Relaxed surfaces of Ga2PdIr (Fm-3m)

Miller indices refer to the conventional cell with roughly a = 6.1 Å. A slab's termination, or an adsorbate's site, needn't be the most stable one. Unless it was free, the lattice is the bulk crystal's, which may come from another functional.

A (110) slab (14 Ga, 7 Ir and 7 Pd atoms), relaxed in r2SCAN:
28
Lattice="4.3177 0 0 0 6.1061 0 0 0 27.2731" pbc="T T F"
Ga 2.159 1.444 7.001
Ga 2.159 4.663 7.001
Pd 0 3.053 7.227
Ir 0 0 7.32
Ga 0 1.538 9.289
Ga 0 4.568 9.289
Pd 2.159 0 9.41
Ir 2.159 3.053 9.424
Ir 0 0 11.51
Ga 2.159 1.532 11.494
Pd 0 3.053 11.454
Ga 2.159 4.574 11.494
Pd 2.159 0 13.637
Ga 0 1.541 13.637
Ir 2.159 3.053 13.637
Ga 0 4.565 13.637
Ir 0 0 15.763
Ga 2.159 1.532 15.779
Pd 0 3.053 15.819
Ga 2.159 4.574 15.779
Ir 2.159 3.053 17.849
Pd 2.159 0 17.863
Ga 0 1.538 17.984
Ga 0 4.568 17.984
Ir 0 0 19.953
Pd 0 3.053 20.046
Ga 2.159 1.444 20.273
Ga 2.159 4.663 20.273

A (111) slab (16 Ga, 8 Ir and 8 Pd atoms), relaxed in r2SCAN:
32
Lattice="4.3177 0 0 0 7.4785 0 0 0 28.4215" pbc="T T F"
Pd 0 2.342 7.519
Ga 2.159 1.101 7.914
Ga 0 4.812 8.033
Ir 2.159 3.604 9.036
Ir 0 7.31 8.979
Ga 2.159 6.09 9.127
Ga 0 2.359 9.925
Pd 2.159 1.045 10.691
Pd 0 4.892 10.722
Ga 2.159 3.703 11.536
Ga 0 7.321 11.529
Ir 0 2.412 12.466
Ir 2.159 6.169 12.567
Ga 2.159 1.204 13.296
Ga 0 4.948 13.332
Pd 0 0.061 14.238
Pd 2.159 3.679 14.183
Ga 0 2.535 15.126
Ga 2.159 6.269 15.09
Ir 0 5.049 15.855
Ir 2.159 1.327 15.956
Ga 0 0.036 16.885
Ga 2.159 3.896 16.892
Pd 0 2.694 17.731
Pd 2.159 6.325 17.699
Ga 2.159 1.381 18.496
Ga 0 5.128 19.295
Ir 0 0.136 19.386
Ir 2.159 3.908 19.443
Ga 2.159 6.406 20.388
Ga 0 2.639 20.507
Pd 2.159 1.397 20.903

A (331) slab (32 Ga, 16 Ir and 16 Pd atoms), relaxed in r2SCAN:
64
Lattice="8.6354 0 0 2.1588 9.4102 0 0 0 25.5268" pbc="T T F"
Pd 4.312 2.73 7.527
Ga 2.191 1.352 7.577
Ga 6.433 1.353 7.566
Ga 8.639 7.958 7.938
Ga 4.302 7.951 7.961
Ir 8.63 0 8.062
Ir 6.471 9.318 8.108
Pd 2.145 6.54 8.6
Pd 6.473 6.505 8.602
Ga 4.307 4.971 8.692
Ga 8.633 5.008 8.803
Ga 8.628 2.297 8.904
Ir 2.134 3.522 9.342
Ir 6.493 3.533 9.342
Ga 4.311 1.908 9.767
Pd 2.107 0.496 10.127
Pd 6.528 0.532 10.116
Ga 2.157 8.469 10.345
Ga 6.468 8.411 10.362
Ir 4.298 6.911 10.71
Ir 8.645 6.99 10.734
Ga 2.143 5.493 10.928
Ga 6.485 5.507 10.933
Pd 4.296 3.983 11.346
Pd 8.65 3.954 11.332
Ga 2.09 2.471 11.686
Ga 6.54 2.496 11.685
Ir 4.325 1.032 12.159
Ir 8.628 0.933 12.267
Ga 4.315 8.896 12.454
Ga 8.632 8.917 12.476
Pd 2.169 7.379 12.771
Pd 6.466 7.479 12.756
Ga 8.638 5.942 13.05
Ga 4.32 5.963 13.073
Ir 6.484 4.515 13.26
Ir 2.151 4.416 13.367
Ga 4.387 2.977 13.841
Ga 8.572 2.952 13.842
Pd 2.18 1.465 14.181
Pd 6.462 1.494 14.194
Ga 2.151 9.351 14.593
Ga 6.492 9.365 14.599
Ir 4.337 7.947 14.817
Ir 8.626 7.868 14.793
Ga 2.167 6.448 15.165
Ga 6.478 6.389 15.182
Pd 8.584 4.916 15.41
Pd 4.369 4.952 15.4
Ga 2.165 3.54 15.76
Ir 4.342 1.926 16.185
Ir 8.619 1.915 16.184
Ga 6.483 3.151 16.622
Ga 6.479 0.44 16.724
Ga 2.17 0.477 16.835
Pd 6.49 8.319 16.927
Pd 2.162 8.353 16.924
Ir 2.164 5.54 17.419
Ir 6.482 5.448 17.464
Ga 4.334 6.907 17.566
Ga 8.631 6.901 17.589
Ga 4.286 4.096 17.95
Pd 2.164 2.718 18
Ga 8.679 4.095 17.961

A (221) slab (22 Ga, 11 Ir and 11 Pd atoms), relaxed in r2SCAN:
44
Lattice="4.3177 0 0 0 12.9531 0 0 0 25.5146" pbc="T T F"
Ga 2.159 1.322 7.373
Ir 0 0.026 7.904
Ga 2.159 11.53 7.927
Pd 2.159 6.354 7.969
Ga 0 5.064 8.148
Ga 0 2.376 8.63
Pd 0 10.199 8.694
Ir 2.159 3.578 8.886
Ga 2.159 8.675 8.967
Ir 0 7.3 9.728
Pd 2.159 0.773 9.927
Ga 2.159 5.787 10.296
Ga 0 12.328 10.258
Ir 2.159 10.882 10.726
Pd 0 4.295 10.822
Ga 0 9.438 11.1
Ga 2.159 2.855 11.31
Pd 2.159 8.003 11.629
Ir 0 1.407 11.982
Ga 0 6.504 12.168
Ga 2.159 12.931 12.347
Ir 2.159 5.037 12.757
Pd 0 11.514 12.757
Ga 2.159 10.097 13.167
Ga 0 3.571 13.347
Ir 0 8.667 13.532
Pd 2.159 2.071 13.886
Ga 2.159 7.22 14.204
Ga 0 0.637 14.415
Pd 0 5.78 14.693
Ir 2.159 12.146 14.789
Ga 2.159 4.288 15.219
Ga 0 10.7 15.257
Pd 2.159 9.302 15.588
Ir 0 2.774 15.786
Ga 2.159 1.4 16.548
Ir 2.159 6.497 16.629
Pd 0 12.829 16.82
Ga 0 7.699 16.884
Ga 0 5.011 17.367
Pd 2.159 3.72 17.545
Ir 0 10.049 17.611
Ga 2.159 11.498 17.587
Ga 2.159 8.753 18.142
